Relaxed surfaces of V3O7 (C2)

Miller indices refer to the conventional cell with roughly a = 8.7 Å, b = 3.6 Å, c = 6.8 Å, beta = 100.5°. A slab's termination, or an adsorbate's site, needn't be the most stable one. Unless it was free, the lattice is the bulk crystal's, which may come from another functional.

A (100) slab (21 O and 9 V atoms, net moment 3 μB), relaxed in r2SCAN with the first 12 atoms held:
30
Lattice="3.583 0 0 0 6.8059 0 0 0 27.8652" pbc="T T F"
O 3.579 1.348 11.533
O 1.733 3.437 11.806
V 1.788 5.12 12.273
O 3.571 5.493 12.59
O 1.779 0.223 13.174
V 3.58 0.597 13.49
O 3.525 2.279 13.957
O 1.788 4.369 14.231
O 3.579 0 15.145
V 2.775 3.403 15.145
O 1.788 2.437 16.059
O 3.525 4.527 16.332
O 3.567 3.226 6.873
O 1.765 4.851 7.932
V 3.547 4.295 8.021
O 3.558 6.373 8.428
V 1.777 6.49 9.033
O 1.737 1.465 9.452
O 3.55 3.508 9.6
O 1.777 5.812 10.538
V 0.895 2.395 10.639
V 0.013 6.215 16.774
O 1.774 6.433 17.122
O 3.567 1.402 17.646
V 1.732 1.867 18.036
O 1.743 3.339 18.628
O 3.572 5.658 18.779
V 1.781 5.862 19.386
O 1.784 0.814 19.518
O 1.781 5.354 20.857
